Relaxed surfaces of BSb4Cu15S20 (I-4)

Miller indices refer to the conventional cell with roughly a = 11.9 Å, c = 10.6 Å. A slab's termination, or an adsorbate's site, needn't be the most stable one. Unless it was free, the lattice is the bulk crystal's, which may come from another functional.

A (122) slab with H2O added as an adsorbate (B4Cu60H2OS80Sb16), relaxed in r2SCAN with the first 80 atoms held:
163
Lattice="15.8856 0 0 -7.0949 24.9188 0 0 0 20.4354" pbc="T T F"
Sb -4.288 15.756 5.902
Sb 6.274 0.782 5.958
Sb 9.821 10.866 5.965
S 2.216 17.404 6.023
Sb -2.608 20.725 5.974
S 3.937 22.455 5.984
S 0.462 1.272 6.054
S 12.649 2.512 6.062
S 8.96 3.99 6.114
S 6.084 5.037 6.142
S -1.329 7.531 6.128
S -3.114 13.626 6.14
S 9.361 14.823 6.086
S -1.439 18.582 6.084
S -3.081 24.791 6.112
S 11.049 8.784 6.189
S 7.602 9.876 6.182
S 4.023 11.216 6.202
S -4.842 19.763 6.175
S 0.301 23.558 6.23
S 2.312 6.371 6.34
S 5.858 16.186 6.281
S 7.523 21.063 6.284
Cu 2.55 1.452 6.533
S 0.377 12.205 6.471
Cu 0.664 18.914 6.53
Cu 14.814 2.676 6.576
Cu 11.087 4 6.613
Cu 6.12 11.417 6.633
Cu 4.344 17.645 6.618
Cu 6.074 22.606 6.598
Cu 2.411 23.939 6.633
B 7.807 5.286 6.69
Cu 4.441 6.411 6.654
Cu 0.791 7.838 6.7
Cu 13.149 9.17 6.701
Cu -1.029 13.888 6.699
Cu 7.949 16.371 6.728
Cu 9.622 21.34 6.675
Cu 2.519 12.629 6.772
S 3.154 3.171 7.841
S 8.329 6.688 7.763
Cu -0.009 0.041 7.859
Cu 8.778 2.605 7.933
Cu 5.402 3.763 7.935
Cu 10.465 7.419 7.944
S -5.755 23.131 7.916
Cu 1.774 4.978 8.039
S 11.779 5.566 8.008
S 4.802 8.203 7.968
Cu 7.072 8.575 8.007
S 1.122 9.592 8.036
Cu 3.35 9.988 8.001
B 0 11.208 8.039
S 6.657 13.125 7.967
Cu -1.774 17.438 8.039
S 1.215 20.496 7.95
Sb 3.542 21.182 7.971
Cu -3.547 23.667 8.039
S 6.641 24.205 8.022
S 9.951 0.611 8.07
Sb 12.3 1.249 8.062
S -0.356 4.157 8.069
Sb -1.748 6.153 8.051
S -1.895 10.68 8.058
Cu -3.378 12.392 8.074
Cu 8.835 13.833 8.094
S 3.221 14.288 8.059
S -0.535 15.537 8.062
Sb 1.791 16.248 8.073
S -3.973 16.883 8.106
Cu 10.462 18.66 8.12
S 4.948 19.201 8.059
Cu 7.142 19.79 8.123
S 6.647 1.844 8.179
S 10.23 11.974 8.177
Cu 5.403 15.012 8.173
S -2.18 21.853 8.173
Cu 0.021 22.417 8.205
S 8.329 17.872 8.3
S 11.059 8.707 9.738
S 0.373 12.266 9.68
S 9.267 3.744 9.841
Cu 8.072 5.657 9.837
S 9.109 15.209 9.843
S 0.296 1.183 9.907
Sb 2.688 1.819 9.877
S 5.878 4.903 9.91
Cu -2.656 9.471 9.85
S 7.688 9.847 9.866
Cu 9.853 10.607 9.942
S 3.763 11.191 9.937
S -3.115 13.752 9.86
Cu -0.892 14.199 9.912
Cu 11.379 15.58 9.913
S 6.024 16.313 9.937
B 7.97 16.789 9.913
S -1.28 18.634 9.896
S -2.917 24.804 9.929
Cu 11.413 4.423 9.982
S 1.961 6.273 9.976
Sb 4.366 6.807 9.956
S -1.325 7.589 10.037
Cu 0.832 8.353 9.995
Sb 6.197 11.795 9.985
Cu 2.493 13.11 10
Cu 0.888 19.343 9.986
S -4.667 19.852 9.978
S 7.306 21.111 10.039
Sb -6.182 21.763 9.972
S 3.962 22.547 10.011
Cu 6.326 0.572 10.061
S 12.817 2.611 10.081
Cu -0.846 3.175 10.131
S 2.374 17.594 10.093
Cu 4.617 18.156 10.13
Cu -2.498 20.555 10.055
Cu 6.18 23.134 10.056
S 0.414 23.548 10.13
Cu 2.56 24.341 10.061
Cu 5.233 14.693 11.244
Cu 10.515 18.203 11.235
B -0.064 22.141 11.212
Cu 5.293 3.335 11.331
Cu 1.575 4.598 11.348
Cu 6.997 8.319 11.271
Cu -0.313 10.88 11.251
Cu 1.6 15.897 11.312
Cu 6.816 19.385 11.324
Cu 3.254 20.89 11.327
Cu -3.436 23.188 11.334
Cu 12.204 0.924 11.406
Cu 13.933 5.944 11.381
Cu 3.304 9.592 11.364
Cu 8.716 24.504 11.385
S 8.342 17.794 11.485
Cu 8.898 13.78 11.576
S 3.145 14.416 11.682
S 1.094 20.833 11.736
S 3.128 3.094 11.848
S 8.44 6.75 11.781
S 10.116 11.927 11.756
S -0.474 15.39 11.828
S -1.768 21.851 11.81
S 6.626 24.385 11.838
S 10.095 0.621 11.928
S -0.491 4.449 11.908
S 11.822 5.587 11.879
S 4.868 8.095 11.904
S 1.233 9.506 11.856
S -2.398 10.541 11.864
S 6.726 13.169 11.863
S -3.94 16.664 11.863
S 4.764 19.492 11.916
S -5.578 23.04 11.914
S 6.686 1.772 11.96
Sb 10.659 7.726 11.999
Sb 8.908 2.742 12.102
Sb -3.499 12.697 12.09
Sb -1.648 17.515 12.092
H 8.764 15.969 12.934
O 9.222 15.149 13.198
H 10.152 15.418 13.231

A (122) slab with H2O added as an adsorbate (B4Cu60H2OS80Sb16), relaxed in r2SCAN with the first 80 atoms held:
163
Lattice="15.8856 0 0 -7.0949 24.9188 0 0 0 20.4354" pbc="T T F"
Sb -4.288 15.756 5.902
Sb 6.274 0.782 5.958
Sb 9.821 10.866 5.965
S 2.216 17.404 6.023
Sb -2.608 20.725 5.974
S 3.937 22.455 5.984
S 0.462 1.272 6.054
S 12.649 2.512 6.062
S 8.96 3.99 6.114
S 6.084 5.037 6.142
S -1.329 7.531 6.128
S -3.114 13.626 6.14
S 9.361 14.823 6.086
S -1.439 18.582 6.084
S -3.081 24.791 6.112
S 11.049 8.784 6.189
S 7.602 9.876 6.182
S 4.023 11.216 6.202
S -4.842 19.763 6.175
S 0.301 23.558 6.23
S 2.312 6.371 6.34
S 5.858 16.186 6.281
S 7.523 21.063 6.284
Cu 2.55 1.452 6.533
S 0.377 12.205 6.471
Cu 0.664 18.914 6.53
Cu 14.814 2.676 6.576
Cu 11.087 4 6.613
Cu 6.12 11.417 6.633
Cu 4.344 17.645 6.618
Cu 6.074 22.606 6.598
Cu 2.411 23.939 6.633
B 7.807 5.286 6.69
Cu 4.441 6.411 6.654
Cu 0.791 7.838 6.7
Cu 13.149 9.17 6.701
Cu -1.029 13.888 6.699
Cu 7.949 16.371 6.728
Cu 9.622 21.34 6.675
Cu 2.519 12.629 6.772
S 3.154 3.171 7.841
S 8.329 6.688 7.763
Cu -0.009 0.041 7.859
Cu 8.778 2.605 7.933
Cu 5.402 3.763 7.935
Cu 10.465 7.419 7.944
S -5.755 23.131 7.916
Cu 1.774 4.978 8.039
S 11.779 5.566 8.008
S 4.802 8.203 7.968
Cu 7.072 8.575 8.007
S 1.122 9.592 8.036
Cu 3.35 9.988 8.001
B 0 11.208 8.039
S 6.657 13.125 7.967
Cu -1.774 17.438 8.039
S 1.215 20.496 7.95
Sb 3.542 21.182 7.971
Cu -3.547 23.667 8.039
S 6.641 24.205 8.022
S 9.951 0.611 8.07
Sb 12.3 1.249 8.062
S -0.356 4.157 8.069
Sb -1.748 6.153 8.051
S -1.895 10.68 8.058
Cu -3.378 12.392 8.074
Cu 8.835 13.833 8.094
S 3.221 14.288 8.059
S -0.535 15.537 8.062
Sb 1.791 16.248 8.073
S -3.973 16.883 8.106
Cu 10.462 18.66 8.12
S 4.948 19.201 8.059
Cu 7.142 19.79 8.123
S 6.647 1.844 8.179
S 10.23 11.974 8.177
Cu 5.403 15.012 8.173
S -2.18 21.853 8.173
Cu 0.021 22.417 8.205
S 8.329 17.872 8.3
S 11.054 8.712 9.738
S 0.369 12.266 9.682
Cu 8.076 5.634 9.84
S 0.277 1.175 9.913
Sb 2.669 1.811 9.87
S 9.252 3.702 9.872
S 5.882 4.879 9.924
Cu -2.661 9.476 9.854
S 7.692 9.845 9.861
S 3.736 11.184 9.94
S -3.11 13.752 9.862
Cu -0.887 14.202 9.918
S 9.132 15.235 9.858
Cu 11.414 15.589 9.935
S 6.026 16.321 9.941
B 7.971 16.805 9.924
S -1.264 18.664 9.885
S -2.929 24.8 9.94
Cu 6.33 0.564 10.027
Cu 11.397 4.415 9.985
S 1.959 6.267 9.98
Sb 4.368 6.792 9.955
S -1.33 7.591 10.038
Cu 0.829 8.35 9.995
Cu 9.85 10.617 9.962
Sb 6.171 11.773 9.969
Cu 2.486 13.114 10.001
Cu 0.882 19.451 10.044
S -4.628 19.851 9.987
S 7.313 21.117 10.024
Sb -6.163 21.755 9.969
S 3.966 22.55 10.009
S 0.409 23.549 10.045
Cu 2.539 24.344 10.019
S 12.797 2.587 10.094
Cu -0.863 3.165 10.135
S 2.355 17.63 10.085
Cu 4.608 18.162 10.135
Cu -2.444 20.611 10.102
Cu 6.184 23.134 10.059
Cu 8.835 13.554 11.236
Cu 5.234 14.698 11.236
Cu 10.523 18.201 11.249
Cu 5.276 3.296 11.33
Cu 1.576 4.59 11.346
Cu 7.001 8.317 11.266
Cu -0.308 10.877 11.255
Cu 1.61 15.922 11.304
Cu 6.827 19.397 11.312
Cu 12.172 0.892 11.4
Cu 13.933 5.941 11.379
Cu 3.299 9.579 11.365
Cu 3.27 20.921 11.365
Cu -3.45 23.226 11.402
Cu 8.672 24.499 11.389
S 8.355 17.828 11.47
B 0.048 22.459 11.583
S 3.145 14.427 11.674
S 8.444 6.748 11.775
S 10.132 11.882 11.826
S 6.716 13.156 11.844
S -0.462 15.406 11.821
S 1.125 20.906 11.793
S -1.765 21.917 11.837
S 3.11 3.065 11.855
S -0.493 4.446 11.903
S 11.821 5.588 11.874
S 4.872 8.09 11.897
S 1.23 9.496 11.861
S -2.395 10.553 11.863
S -3.917 16.678 11.871
S 4.779 19.503 11.916
S -5.602 23.052 11.913
S 6.591 24.347 11.877
S 10.058 0.537 11.966
S 6.657 1.708 11.993
Sb 10.66 7.727 11.998
Sb 8.892 2.69 12.125
Sb -3.483 12.717 12.1
Sb -1.641 17.532 12.075
H 1.327 23.769 12.738
O 0.4 23.442 12.815
H -0.142 24.261 12.757

A (122) slab with H2O added as an adsorbate (B4Cu60H2OS80Sb16), relaxed in r2SCAN with the first 80 atoms held:
163
Lattice="15.8856 0 0 -7.0949 24.9188 0 0 0 20.4354" pbc="T T F"
Sb 8.908 2.739 5.914
Sb -3.521 12.692 5.892
Sb -1.683 17.563 5.919
S -0.482 4.326 6.027
Sb 10.661 7.697 6.005
S 4.799 8.068 5.987
S -5.599 23.063 5.998
S 10.076 0.607 6.094
S 6.692 1.758 6.071
S 3.114 3.067 6.07
S 11.801 5.54 6.101
S -2.391 10.549 6.131
S 6.65 13.093 6.078
S -0.519 15.424 6.147
S -3.958 16.713 6.141
S 1.067 20.8 6.12
S -1.812 21.834 6.079
S 8.443 6.703 6.232
S 10.097 11.842 6.156
S 4.752 19.413 6.203
S 6.627 24.307 6.208
S 1.204 9.446 6.258
S 3.11 14.354 6.368
Cu 13.926 5.804 6.542
S 8.319 17.837 6.472
Cu 12.195 0.849 6.569
Cu 5.269 3.32 6.597
Cu 1.575 4.584 6.578
Cu 6.935 8.236 6.558
Cu 3.297 9.594 6.605
Cu 1.57 15.848 6.645
Cu -3.45 23.2 6.556
Cu 8.723 24.537 6.597
Cu -0.312 10.897 6.735
Cu 8.767 13.508 6.659
Cu 5.21 14.667 6.717
Cu 10.477 18.245 6.709
Cu 6.825 19.434 6.708
Cu 3.201 20.826 6.651
B -0.098 22.091 6.663
S 0.387 23.476 7.763
Cu 6.294 0.476 7.94
S 12.857 2.538 7.889
Cu -0.827 3.102 7.858
S -1.296 7.448 7.884
S 2.288 17.578 7.886
Cu -2.54 20.616 7.889
Cu 2.519 24.264 7.943
Cu 11.49 4.353 8.024
S 5.793 4.891 8.041
S 2.009 6.215 7.993
Sb 4.358 6.853 8.001
S 7.587 9.761 7.994
Cu 9.716 10.582 8.024
Sb 6.195 11.757 8.012
S 9.065 15.196 8.027
S 6.048 16.284 8.005
B 7.943 16.812 8.024
Cu 4.565 17.996 7.988
Cu 0.893 19.437 7.969
S -4.722 19.892 8.004
S 7.408 21.141 8.001
Sb -6.152 21.852 7.99
S 3.969 22.487 7.957
Cu 6.169 23.042 8.024
S -2.995 24.805 8.004
S 0.368 1.181 8.113
Sb 2.694 1.868 8.092
S 9.282 3.816 8.147
Cu 0.835 8.209 8.129
Cu -2.541 9.367 8.127
S 3.836 11.17 8.054
Cu 2.522 13.023 8.119
S -3.141 13.807 8.094
Cu -0.871 14.179 8.056
Cu 11.293 15.592 8.062
S -1.285 18.729 8.095
Cu 7.933 5.645 8.204
S 11.097 8.775 8.222
S 0.386 12.292 8.3
S 8.348 17.846 9.653
S 6.594 1.816 9.776
S -1.905 10.731 9.833
S 10.19 11.937 9.778
Cu 8.88 13.82 9.849
S -2.243 21.771 9.827
Cu -0.126 22.546 9.836
S 9.884 0.657 9.855
Sb 12.286 1.168 9.882
S -0.352 4.232 9.928
S 11.728 5.672 9.905
S 1.152 9.569 9.873
B 0.006 11.19 9.909
Cu -3.472 12.426 9.906
S -0.576 15.542 9.93
Sb 1.781 16.188 9.9
S -3.985 16.781 9.874
Cu -1.837 17.467 9.923
Cu 10.54 18.599 9.863
S 5.038 19.142 9.934
S 1.147 20.609 9.934
Cu 8.709 2.612 10.008
Cu 5.367 3.725 10.013
Cu 1.793 5.108 10.039
Sb -1.779 6.247 9.977
S 4.812 8.257 9.985
Cu 7.062 8.707 10.012
S 6.651 13.154 10
S 3.292 14.265 9.979
Cu 5.518 15.153 9.968
Cu 7.244 19.826 9.962
Sb 3.525 21.124 9.97
Cu -3.455 23.677 9.971
S 6.726 24.11 9.992
S 3.141 3.26 10.126
S 8.314 6.796 10.139
Cu 10.476 7.549 10.065
Cu 3.4 10.109 10.064
S -5.69 23.137 10.066
Cu 0.052 0.07 10.164
Cu 11.062 4.044 11.241
B 7.787 5.378 11.191
Cu 13.07 9.285 11.229
Cu 2.584 12.597 11.215
Cu 7.974 16.349 11.231
Cu 4.398 6.498 11.314
Cu 5.925 11.534 11.342
Cu -1 13.855 11.26
Cu 0.656 18.983 11.316
Cu 9.667 21.353 11.286
Cu 2.382 23.96 11.282
Cu 2.554 1.536 11.424
Cu 14.788 2.71 11.355
Cu 4.356 17.626 11.361
Cu 6.08 22.544 11.39
S 0.397 12.145 11.501
Cu 0.818 8.109 11.572
S 6.063 5.105 11.73
S 2.285 6.5 11.683
S 12.609 2.548 11.815
S 8.931 4.069 11.767
S 10.985 8.884 11.833
S 7.459 9.994 11.824
S 5.911 16.252 11.848
S -4.859 19.711 11.806
S 7.583 21.07 11.776
S 0.28 23.61 11.792
S 0.468 1.355 11.919
S -1.384 7.663 11.855
S -3.086 13.57 11.851
S 9.364 14.771 11.877
S 2.197 17.457 11.877
S -1.418 18.554 11.883
S 3.914 22.463 11.915
S -3.097 24.852 11.868
Sb 6.256 0.839 12.037
Sb 9.712 10.952 12.027
S 3.908 11.065 12.022
Sb -2.628 20.662 12.037
Sb -4.285 15.691 12.097
H 0.79 10.29 13.015
O 1.196 9.437 13.246
H 2.146 9.635 13.249

A (122) slab with NH3 added as an adsorbate (B4Cu60H3NS80Sb16), relaxed in r2SCAN with the first 80 atoms held:
164
Lattice="15.8856 0 0 -7.0949 24.9188 0 0 0 20.4354" pbc="T T F"
Sb -4.288 15.756 5.902
Sb 6.274 0.782 5.958
Sb 9.821 10.866 5.965
S 2.216 17.404 6.023
Sb -2.608 20.725 5.974
S 3.937 22.455 5.984
S 0.462 1.272 6.054
S 12.649 2.512 6.062
S 8.96 3.99 6.114
S 6.084 5.037 6.142
S -1.329 7.531 6.128
S -3.114 13.626 6.14
S 9.361 14.823 6.086
S -1.439 18.582 6.084
S -3.081 24.791 6.112
S 11.049 8.784 6.189
S 7.602 9.876 6.182
S 4.023 11.216 6.202
S -4.842 19.763 6.175
S 0.301 23.558 6.23
S 2.312 6.371 6.34
S 5.858 16.186 6.281
S 7.523 21.063 6.284
Cu 2.55 1.452 6.533
S 0.377 12.205 6.471
Cu 0.664 18.914 6.53
Cu 14.814 2.676 6.576
Cu 11.087 4 6.613
Cu 6.12 11.417 6.633
Cu 4.344 17.645 6.618
Cu 6.074 22.606 6.598
Cu 2.411 23.939 6.633
B 7.807 5.286 6.69
Cu 4.441 6.411 6.654
Cu 0.791 7.838 6.7
Cu 13.149 9.17 6.701
Cu -1.029 13.888 6.699
Cu 7.949 16.371 6.728
Cu 9.622 21.34 6.675
Cu 2.519 12.629 6.772
S 3.154 3.171 7.841
S 8.329 6.688 7.763
Cu -0.009 0.041 7.859
Cu 8.778 2.605 7.933
Cu 5.402 3.763 7.935
Cu 10.465 7.419 7.944
S -5.755 23.131 7.916
Cu 1.774 4.978 8.039
S 11.779 5.566 8.008
S 4.802 8.203 7.968
Cu 7.072 8.575 8.007
S 1.122 9.592 8.036
Cu 3.35 9.988 8.001
B 0 11.208 8.039
S 6.657 13.125 7.967
Cu -1.774 17.438 8.039
S 1.215 20.496 7.95
Sb 3.542 21.182 7.971
Cu -3.547 23.667 8.039
S 6.641 24.205 8.022
S 9.951 0.611 8.07
Sb 12.3 1.249 8.062
S -0.356 4.157 8.069
Sb -1.748 6.153 8.051
S -1.895 10.68 8.058
Cu -3.378 12.392 8.074
Cu 8.835 13.833 8.094
S 3.221 14.288 8.059
S -0.535 15.537 8.062
Sb 1.791 16.248 8.073
S -3.973 16.883 8.106
Cu 10.462 18.66 8.12
S 4.948 19.201 8.059
Cu 7.142 19.79 8.123
S 6.647 1.844 8.179
S 10.23 11.974 8.177
Cu 5.403 15.012 8.173
S -2.18 21.853 8.173
Cu 0.021 22.417 8.205
S 8.329 17.872 8.3
S 11.054 8.712 9.739
S 0.369 12.266 9.681
Cu 8.075 5.653 9.842
S 0.286 1.178 9.911
Sb 2.68 1.808 9.871
S 9.259 3.728 9.855
S 5.881 4.896 9.914
Cu -2.661 9.476 9.854
S 7.693 9.846 9.86
S 3.735 11.184 9.939
S -3.11 13.751 9.862
Cu -0.886 14.201 9.918
S 9.133 15.235 9.858
Cu 11.414 15.589 9.935
S 6.027 16.318 9.94
B 7.971 16.804 9.924
S -1.269 18.65 9.88
S -2.919 24.794 9.948
Cu 6.343 0.556 10.037
Cu 11.407 4.423 9.986
S 1.957 6.27 9.979
Sb 4.363 6.801 9.956
S -1.331 7.592 10.038
Cu 0.827 8.352 9.996
Cu 9.851 10.617 9.963
Sb 6.171 11.773 9.969
Cu 2.486 13.113 10.001
Cu 0.879 19.417 10.018
S -4.644 19.841 9.983
S 7.305 21.118 10.026
Sb -6.171 21.755 9.968
S 3.957 22.55 10.017
Cu 2.526 24.346 10.034
S 12.811 2.604 10.084
Cu -0.849 3.17 10.136
S 2.358 17.616 10.081
Cu 4.611 18.158 10.135
Cu -2.464 20.584 10.078
Cu 6.174 23.134 10.062
S 0.405 23.53 10.078
Cu 8.837 13.553 11.235
Cu 5.234 14.697 11.236
Cu 5.274 3.325 11.325
Cu 1.573 4.592 11.344
Cu 7.001 8.32 11.266
Cu -0.308 10.878 11.255
Cu 1.609 15.91 11.302
Cu 10.52 18.194 11.256
Cu 6.826 19.396 11.312
Cu 12.195 0.918 11.398
Cu 13.935 5.943 11.381
Cu 3.298 9.583 11.367
Cu 3.266 20.907 11.361
Cu -3.448 23.21 11.396
Cu 8.682 24.501 11.386
S 8.351 17.826 11.472
B 0.042 22.425 11.615
S 3.146 14.42 11.679
S 8.445 6.753 11.784
S 10.133 11.881 11.827
S 6.717 13.155 11.844
S -0.462 15.399 11.825
S 1.117 20.844 11.775
S -1.79 21.864 11.824
S 10.08 0.588 11.942
S 3.113 3.073 11.851
S -0.493 4.447 11.91
S 11.823 5.591 11.879
S 4.872 8.095 11.899
S 1.228 9.496 11.863
S -2.395 10.553 11.864
S -3.918 16.673 11.876
S 4.779 19.494 11.92
S -5.601 23.048 11.913
S 6.599 24.361 11.867
S 6.669 1.753 11.971
Sb 10.663 7.732 12.001
Sb 8.903 2.73 12.109
Sb -3.482 12.717 12.099
Sb -1.642 17.525 12.073
H 1.359 23.684 12.836
N 0.386 23.359 12.872
H -0.192 24.206 12.868
H 0.238 22.859 13.746

A (122) slab with NH3 added as an adsorbate (B4Cu60H3NS80Sb16), relaxed in r2SCAN with the first 80 atoms held:
164
Lattice="15.8856 0 0 -7.0949 24.9188 0 0 0 20.4354" pbc="T T F"
Sb 8.908 2.739 5.914
Sb -3.521 12.692 5.892
Sb -1.683 17.563 5.919
S -0.482 4.326 6.027
Sb 10.661 7.697 6.005
S 4.799 8.068 5.987
S -5.599 23.063 5.998
S 10.076 0.607 6.094
S 6.692 1.758 6.071
S 3.114 3.067 6.07
S 11.801 5.54 6.101
S -2.391 10.549 6.131
S 6.65 13.093 6.078
S -0.519 15.424 6.147
S -3.958 16.713 6.141
S 1.067 20.8 6.12
S -1.812 21.834 6.079
S 8.443 6.703 6.232
S 10.097 11.842 6.156
S 4.752 19.413 6.203
S 6.627 24.307 6.208
S 1.204 9.446 6.258
S 3.11 14.354 6.368
Cu 13.926 5.804 6.542
S 8.319 17.837 6.472
Cu 12.195 0.849 6.569
Cu 5.269 3.32 6.597
Cu 1.575 4.584 6.578
Cu 6.935 8.236 6.558
Cu 3.297 9.594 6.605
Cu 1.57 15.848 6.645
Cu -3.45 23.2 6.556
Cu 8.723 24.537 6.597
Cu -0.312 10.897 6.735
Cu 8.767 13.508 6.659
Cu 5.21 14.667 6.717
Cu 10.477 18.245 6.709
Cu 6.825 19.434 6.708
Cu 3.201 20.826 6.651
B -0.098 22.091 6.663
S 0.387 23.476 7.763
Cu 6.294 0.476 7.94
S 12.857 2.538 7.889
Cu -0.827 3.102 7.858
S -1.296 7.448 7.884
S 2.288 17.578 7.886
Cu -2.54 20.616 7.889
Cu 2.519 24.264 7.943
Cu 11.49 4.353 8.024
S 5.793 4.891 8.041
S 2.009 6.215 7.993
Sb 4.358 6.853 8.001
S 7.587 9.761 7.994
Cu 9.716 10.582 8.024
Sb 6.195 11.757 8.012
S 9.065 15.196 8.027
S 6.048 16.284 8.005
B 7.943 16.812 8.024
Cu 4.565 17.996 7.988
Cu 0.893 19.437 7.969
S -4.722 19.892 8.004
S 7.408 21.141 8.001
Sb -6.152 21.852 7.99
S 3.969 22.487 7.957
Cu 6.169 23.042 8.024
S -2.995 24.805 8.004
S 0.368 1.181 8.113
Sb 2.694 1.868 8.092
S 9.282 3.816 8.147
Cu 0.835 8.209 8.129
Cu -2.541 9.367 8.127
S 3.836 11.17 8.054
Cu 2.522 13.023 8.119
S -3.141 13.807 8.094
Cu -0.871 14.179 8.056
Cu 11.293 15.592 8.062
S -1.285 18.729 8.095
Cu 7.933 5.645 8.204
S 11.097 8.775 8.222
S 0.386 12.292 8.3
S 8.342 17.845 9.655
S 9.868 0.695 9.841
S 6.595 1.826 9.766
S -1.904 10.726 9.837
S 10.202 11.902 9.803
S -2.242 21.774 9.826
Cu -0.123 22.546 9.837
Sb 12.28 1.173 9.883
S -0.321 4.221 9.925
S 11.71 5.651 9.925
Sb 14.093 6.201 9.949
S 1.183 9.602 9.896
B -0.004 11.206 9.914
Cu -3.458 12.438 9.919
Cu 8.918 13.813 9.851
Cu 5.485 15.104 9.949
S -0.602 15.543 9.929
Sb 1.767 16.162 9.885
S -4.001 16.787 9.877
Cu -1.851 17.47 9.921
Cu 10.531 18.608 9.866
S 5.031 19.135 9.94
S 1.147 20.607 9.937
Cu 8.69 2.673 10.037
Cu 10.462 7.55 10.049
S 4.836 8.275 10.009
Cu 7.115 8.699 9.994
S 6.699 13.152 9.997
S 3.279 14.206 9.997
Cu 7.237 19.826 9.961
Sb 3.525 21.126 9.973
Cu -3.455 23.679 9.974
S 6.725 24.115 9.988
S 3.183 3.275 10.122
Cu 5.432 3.776 10.054
Cu 1.82 5.112 10.067
S 8.332 6.771 10.071
Cu 3.446 10.135 10.102
S -5.691 23.136 10.068
Cu 0.051 0.068 10.165
Cu 13.109 9.242 11.201
Cu 2.528 12.555 11.248
Cu 7.951 16.354 11.23
Cu 11.102 4.056 11.332
Cu 4.443 6.532 11.349
Cu 0.772 7.896 11.256
Cu 6.156 11.484 11.342
Cu -1.072 13.868 11.266
Cu 0.65 18.974 11.31
Cu 9.66 21.352 11.287
Cu 2.384 23.983 11.253
Cu 2.583 1.557 11.412
Cu 14.817 2.7 11.352
Cu 4.334 17.61 11.352
Cu 6.078 22.552 11.386
S 0.368 12.21 11.471
B 7.913 5.663 11.602
S 2.328 6.495 11.733
S 12.645 2.538 11.826
S 8.971 4.066 11.794
S 6.074 5.129 11.77
S -1.353 7.618 11.828
S 5.887 16.229 11.826
S -4.862 19.716 11.81
S 7.576 21.076 11.772
S 0.288 23.618 11.787
S 0.499 1.348 11.915
S 11.046 8.809 11.874
S 7.586 9.891 11.883
S 4.086 11.252 11.92
S -3.142 13.592 11.878
S 9.338 14.78 11.885
S 2.178 17.437 11.864
S -1.425 18.558 11.881
S 3.91 22.486 11.905
S -3.09 24.855 11.869
Sb 6.261 0.844 12.025
Sb -2.631 20.667 12.037
Sb 9.816 10.91 12.058
Sb -4.32 15.719 12.108
H 7.733 7.483 12.811
N 8.253 6.599 12.859
H 9.244 6.857 12.858
H 8.034 6.129 13.735
